Relaxed structures from a DFT study of atomic N adsorbed on Ir(111) precovered with 5.8 CH per nm²

They can include metastable forms and reference structures, such as a clean host or a free molecule. Learned potentials proposed many of the starting structures, and made any amorphous part.

A slab (C6H6Ir96N), relaxed in rev-vdW-DF2 with the first 64 atoms held:
109
Lattice="10.9144 0 0 -5.4572 9.4522 0 0 0 27.5" pbc="T T F"
Ir 1.364 0.788 6
Ir 4.093 0.788 6
Ir 6.822 0.788 6
Ir 9.55 0.788 6
Ir 0 3.151 6
Ir 2.729 3.151 6
Ir 5.457 3.151 6
Ir 8.186 3.151 6
Ir -1.364 5.514 6
Ir 1.364 5.514 6
Ir 4.093 5.514 6
Ir 6.822 5.514 6
Ir -2.729 7.877 6
Ir 0 7.877 6
Ir 2.729 7.877 6
Ir 5.457 7.877 6
Ir 0 0 8.228
Ir 2.729 0 8.228
Ir 5.457 0 8.228
Ir 8.186 0 8.228
Ir -1.364 2.363 8.228
Ir 1.364 2.363 8.228
Ir 4.093 2.363 8.228
Ir 6.822 2.363 8.228
Ir -2.729 4.726 8.228
Ir 0 4.726 8.228
Ir 2.729 4.726 8.228
Ir 5.457 4.726 8.228
Ir -4.093 7.089 8.228
Ir -1.364 7.089 8.228
Ir 1.364 7.089 8.228
Ir 4.093 7.089 8.228
Ir 0 1.575 10.456
Ir 2.729 1.575 10.456
Ir 5.457 1.575 10.456
Ir 8.186 1.575 10.456
Ir -1.364 3.938 10.456
Ir 1.364 3.938 10.456
Ir 4.093 3.938 10.456
Ir 6.822 3.938 10.456
Ir -2.729 6.301 10.456
Ir 0 6.301 10.456
Ir 2.729 6.301 10.456
Ir 5.457 6.301 10.456
Ir -4.093 8.665 10.456
Ir -1.364 8.665 10.456
Ir 1.364 8.665 10.456
Ir 4.093 8.665 10.456
Ir 1.364 0.788 12.684
Ir 4.093 0.788 12.684
Ir 6.822 0.788 12.684
Ir 9.55 0.788 12.684
Ir 0 3.151 12.684
Ir 2.729 3.151 12.684
Ir 5.457 3.151 12.684
Ir 8.186 3.151 12.684
Ir -1.364 5.514 12.684
Ir 1.364 5.514 12.684
Ir 4.093 5.514 12.684
Ir 6.822 5.514 12.684
Ir -2.729 7.877 12.684
Ir 0 7.877 12.684
Ir 2.729 7.877 12.684
Ir 5.457 7.877 12.684
Ir 2.734 0.001 14.838
Ir 0.009 0.005 14.911
Ir 1.366 2.363 14.893
Ir 4.106 2.356 14.924
Ir 6.836 2.371 14.894
Ir 9.545 2.367 14.87
Ir -2.721 4.724 14.865
Ir 0.012 4.722 14.929
Ir 2.72 4.728 14.89
Ir 5.452 4.728 14.911
Ir -4.081 7.088 14.906
Ir -1.361 7.087 14.912
Ir 1.365 7.084 14.891
Ir 4.095 7.08 14.887
Ir -0.006 9.444 14.89
Ir 2.741 9.429 14.893
Ir 0.008 1.585 17.134
Ir 2.708 1.573 17.145
Ir 1.4 3.902 17.137
Ir -2.723 6.257 17.134
Ir -0.016 6.322 17.141
Ir 5.49 6.341 17.144
Ir -4.094 8.638 17.147
Ir -1.334 8.66 17.139
Ir 4.127 8.679 17.146
Ir 8.196 1.511 17.167
Ir 5.531 1.593 17.177
Ir 1.343 8.735 17.163
Ir -1.337 3.945 17.267
Ir 4.12 3.882 17.252
Ir 6.797 3.943 17.253
Ir 2.737 6.294 17.333
N -2.717 9.441 18.278
C 9.568 2.262 18.429
C 1.236 7.189 18.438
C 5.481 3.079 18.53
C 2.695 4.596 18.497
C -2.738 4.787 18.485
C 4.23 7.174 18.452
H 9.557 2.202 19.525
H 1.168 7.224 19.533
H 4.303 7.215 19.547
H 5.48 3.038 19.626
H 2.655 4.556 19.593
H -2.743 4.816 19.582

A slab (C6H6Ir96N), relaxed in rev-vdW-DF2 with the first 64 atoms held:
109
Lattice="10.9144 0 0 -5.4572 9.4522 0 0 0 27.5" pbc="T T F"
Ir 1.364 0.788 6
Ir 4.093 0.788 6
Ir 6.822 0.788 6
Ir 9.55 0.788 6
Ir 0 3.151 6
Ir 2.729 3.151 6
Ir 5.457 3.151 6
Ir 8.186 3.151 6
Ir -1.364 5.514 6
Ir 1.364 5.514 6
Ir 4.093 5.514 6
Ir 6.822 5.514 6
Ir -2.729 7.877 6
Ir 0 7.877 6
Ir 2.729 7.877 6
Ir 5.457 7.877 6
Ir 0 0 8.228
Ir 2.729 0 8.228
Ir 5.457 0 8.228
Ir 8.186 0 8.228
Ir -1.364 2.363 8.228
Ir 1.364 2.363 8.228
Ir 4.093 2.363 8.228
Ir 6.822 2.363 8.228
Ir -2.729 4.726 8.228
Ir 0 4.726 8.228
Ir 2.729 4.726 8.228
Ir 5.457 4.726 8.228
Ir -4.093 7.089 8.228
Ir -1.364 7.089 8.228
Ir 1.364 7.089 8.228
Ir 4.093 7.089 8.228
Ir 0 1.575 10.456
Ir 2.729 1.575 10.456
Ir 5.457 1.575 10.456
Ir 8.186 1.575 10.456
Ir -1.364 3.938 10.456
Ir 1.364 3.938 10.456
Ir 4.093 3.938 10.456
Ir 6.822 3.938 10.456
Ir -2.729 6.301 10.456
Ir 0 6.301 10.456
Ir 2.729 6.301 10.456
Ir 5.457 6.301 10.456
Ir -4.093 8.665 10.456
Ir -1.364 8.665 10.456
Ir 1.364 8.665 10.456
Ir 4.093 8.665 10.456
Ir 1.364 0.788 12.684
Ir 4.093 0.788 12.684
Ir 6.822 0.788 12.684
Ir 9.55 0.788 12.684
Ir 0 3.151 12.684
Ir 2.729 3.151 12.684
Ir 5.457 3.151 12.684
Ir 8.186 3.151 12.684
Ir -1.364 5.514 12.684
Ir 1.364 5.514 12.684
Ir 4.093 5.514 12.684
Ir 6.822 5.514 12.684
Ir -2.729 7.877 12.684
Ir 0 7.877 12.684
Ir 2.729 7.877 12.684
Ir 5.457 7.877 12.684
Ir 2.735 0.007 14.849
Ir 4.098 2.348 14.925
Ir 1.367 2.364 14.894
Ir 6.829 2.369 14.912
Ir 9.548 2.355 14.858
Ir -2.721 4.724 14.887
Ir 0.009 4.729 14.917
Ir 2.727 4.729 14.877
Ir 5.45 4.724 14.896
Ir -4.082 7.107 14.886
Ir -1.353 7.092 14.93
Ir 1.379 7.089 14.902
Ir 4.097 7.082 14.877
Ir -5.454 9.447 14.923
Ir 0.008 9.442 14.876
Ir 2.725 9.441 14.895
Ir 0.002 1.594 17.138
Ir 2.676 1.57 17.141
Ir 8.237 1.555 17.141
Ir 1.424 3.923 17.143
Ir -4.091 8.637 17.144
Ir 1.375 8.656 17.133
Ir 4.093 8.657 17.143
Ir 5.514 1.591 17.248
Ir 6.763 3.947 17.169
Ir -2.73 6.229 17.166
Ir -0.019 6.28 17.173
Ir 5.535 6.316 17.16
Ir -1.343 8.665 17.234
Ir -1.359 3.94 17.252
Ir 4.114 3.888 17.261
Ir 2.718 6.3 17.261
N 2.644 0.036 18.338
C 9.562 2.301 18.446
C 4.189 7.129 18.418
C 5.516 3.16 18.532
C 2.694 4.668 18.487
C -1.36 5.543 18.485
C 0.095 9.428 18.464
H 9.571 2.229 19.541
H 4.255 7.133 19.514
H 5.562 3.177 19.627
H 2.67 4.65 19.584
H -1.367 5.599 19.581
H 0.084 9.384 19.56

A slab (C6H6Ir96N), relaxed in rev-vdW-DF2 with the first 64 atoms held:
109
Lattice="10.9144 0 0 -5.4572 9.4522 0 0 0 27.5" pbc="T T F"
Ir 1.364 0.788 6
Ir 4.093 0.788 6
Ir 6.822 0.788 6
Ir 9.55 0.788 6
Ir 0 3.151 6
Ir 2.729 3.151 6
Ir 5.457 3.151 6
Ir 8.186 3.151 6
Ir -1.364 5.514 6
Ir 1.364 5.514 6
Ir 4.093 5.514 6
Ir 6.822 5.514 6
Ir -2.729 7.877 6
Ir 0 7.877 6
Ir 2.729 7.877 6
Ir 5.457 7.877 6
Ir 0 0 8.228
Ir 2.729 0 8.228
Ir 5.457 0 8.228
Ir 8.186 0 8.228
Ir -1.364 2.363 8.228
Ir 1.364 2.363 8.228
Ir 4.093 2.363 8.228
Ir 6.822 2.363 8.228
Ir -2.729 4.726 8.228
Ir 0 4.726 8.228
Ir 2.729 4.726 8.228
Ir 5.457 4.726 8.228
Ir -4.093 7.089 8.228
Ir -1.364 7.089 8.228
Ir 1.364 7.089 8.228
Ir 4.093 7.089 8.228
Ir 0 1.575 10.456
Ir 2.729 1.575 10.456
Ir 5.457 1.575 10.456
Ir 8.186 1.575 10.456
Ir -1.364 3.938 10.456
Ir 1.364 3.938 10.456
Ir 4.093 3.938 10.456
Ir 6.822 3.938 10.456
Ir -2.729 6.301 10.456
Ir 0 6.301 10.456
Ir 2.729 6.301 10.456
Ir 5.457 6.301 10.456
Ir -4.093 8.665 10.456
Ir -1.364 8.665 10.456
Ir 1.364 8.665 10.456
Ir 4.093 8.665 10.456
Ir 1.364 0.788 12.684
Ir 4.093 0.788 12.684
Ir 6.822 0.788 12.684
Ir 9.55 0.788 12.684
Ir 0 3.151 12.684
Ir 2.729 3.151 12.684
Ir 5.457 3.151 12.684
Ir 8.186 3.151 12.684
Ir -1.364 5.514 12.684
Ir 1.364 5.514 12.684
Ir 4.093 5.514 12.684
Ir 6.822 5.514 12.684
Ir -2.729 7.877 12.684
Ir 0 7.877 12.684
Ir 2.729 7.877 12.684
Ir 5.457 7.877 12.684
Ir -2.73 9.448 14.845
Ir 5.474 0.003 14.905
Ir 9.554 2.349 14.876
Ir 1.364 2.355 14.899
Ir 4.091 2.35 14.901
Ir 6.828 2.365 14.884
Ir 0.007 4.735 14.913
Ir 2.732 4.722 14.873
Ir 5.446 4.731 14.893
Ir 8.193 4.712 14.895
Ir -4.085 7.105 14.882
Ir -1.364 7.088 14.908
Ir 1.398 7.084 14.889
Ir 4.101 7.085 14.885
Ir 2.725 9.448 14.903
Ir 5.449 9.448 14.933
Ir -0.001 1.602 17.128
Ir 2.724 1.575 17.141
Ir 5.452 1.584 17.135
Ir 4.109 3.895 17.149
Ir -4.085 8.631 17.14
Ir 1.327 8.597 17.147
Ir 1.397 3.899 17.15
Ir -1.319 3.971 17.249
Ir 6.778 3.971 17.168
Ir -2.727 6.236 17.177
Ir -0.016 6.328 17.18
Ir 5.55 6.284 17.161
Ir 4.128 8.634 17.222
Ir -1.307 8.665 17.17
Ir 8.19 1.581 17.316
Ir 2.72 6.268 17.257
N -2.708 9.438 18.281
C 6.683 2.442 18.447
C 2.741 4.606 18.433
C 4.2 7.023 18.441
C 2.66 9.338 18.445
C -1.234 2.393 18.491
C -1.349 5.576 18.49
H 6.623 2.462 19.543
H 2.776 4.551 19.53
H 4.223 6.993 19.538
H 2.633 9.267 19.54
H -1.18 2.362 19.587
H -1.354 5.623 19.585

A slab (C6H6Ir96N), relaxed in rev-vdW-DF2 with the first 64 atoms held:
109
Lattice="10.9144 0 0 -5.4572 9.4522 0 0 0 27.5" pbc="T T F"
Ir 1.364 0.788 6
Ir 4.093 0.788 6
Ir 6.822 0.788 6
Ir 9.55 0.788 6
Ir 0 3.151 6
Ir 2.729 3.151 6
Ir 5.457 3.151 6
Ir 8.186 3.151 6
Ir -1.364 5.514 6
Ir 1.364 5.514 6
Ir 4.093 5.514 6
Ir 6.822 5.514 6
Ir -2.729 7.877 6
Ir 0 7.877 6
Ir 2.729 7.877 6
Ir 5.457 7.877 6
Ir 0 0 8.228
Ir 2.729 0 8.228
Ir 5.457 0 8.228
Ir 8.186 0 8.228
Ir -1.364 2.363 8.228
Ir 1.364 2.363 8.228
Ir 4.093 2.363 8.228
Ir 6.822 2.363 8.228
Ir -2.729 4.726 8.228
Ir 0 4.726 8.228
Ir 2.729 4.726 8.228
Ir 5.457 4.726 8.228
Ir -4.093 7.089 8.228
Ir -1.364 7.089 8.228
Ir 1.364 7.089 8.228
Ir 4.093 7.089 8.228
Ir 0 1.575 10.456
Ir 2.729 1.575 10.456
Ir 5.457 1.575 10.456
Ir 8.186 1.575 10.456
Ir -1.364 3.938 10.456
Ir 1.364 3.938 10.456
Ir 4.093 3.938 10.456
Ir 6.822 3.938 10.456
Ir -2.729 6.301 10.456
Ir 0 6.301 10.456
Ir 2.729 6.301 10.456
Ir 5.457 6.301 10.456
Ir -4.093 8.665 10.456
Ir -1.364 8.665 10.456
Ir 1.364 8.665 10.456
Ir 4.093 8.665 10.456
Ir 1.364 0.788 12.684
Ir 4.093 0.788 12.684
Ir 6.822 0.788 12.684
Ir 9.55 0.788 12.684
Ir 0 3.151 12.684
Ir 2.729 3.151 12.684
Ir 5.457 3.151 12.684
Ir 8.186 3.151 12.684
Ir -1.364 5.514 12.684
Ir 1.364 5.514 12.684
Ir 4.093 5.514 12.684
Ir 6.822 5.514 12.684
Ir -2.729 7.877 12.684
Ir 0 7.877 12.684
Ir 2.729 7.877 12.684
Ir 5.457 7.877 12.684
Ir -2.721 9.449 14.845
Ir 0.004 0 14.912
Ir 5.458 0.002 14.887
Ir 4.094 2.348 14.902
Ir 1.365 2.362 14.896
Ir 6.845 2.364 14.892
Ir 9.544 2.364 14.863
Ir 0.008 4.726 14.916
Ir 2.73 4.726 14.895
Ir 5.454 4.736 14.887
Ir 8.185 4.723 14.873
Ir -4.08 7.09 14.91
Ir -1.348 7.095 14.919
Ir 1.358 7.083 14.893
Ir 4.094 7.084 14.883
Ir 2.726 9.429 14.911
Ir 8.19 1.545 17.137
Ir -0.009 1.579 17.137
Ir 2.704 1.589 17.144
Ir 1.372 3.892 17.14
Ir -2.719 6.285 17.14
Ir -0.004 6.292 17.133
Ir 5.499 6.309 17.147
Ir 4.12 8.668 17.146
Ir 5.501 1.634 17.162
Ir 4.135 3.871 17.168
Ir 6.765 3.931 17.171
Ir -1.38 8.649 17.243
Ir -4.105 8.651 17.151
Ir 1.371 8.685 17.24
Ir -1.341 3.954 17.271
Ir 2.748 6.278 17.319
N 2.626 0.06 18.342
C 5.465 0.113 18.443
C 9.547 2.275 18.426
C 2.745 4.545 18.442
C 8.1 4.763 18.432
C 4.24 7.154 18.447
C 1.261 7.069 18.47
H 5.402 0.117 19.538
H 9.526 2.21 19.522
H 2.74 4.479 19.538
H 8.048 4.772 19.529
H 4.306 7.185 19.542
H 1.184 7.073 19.565
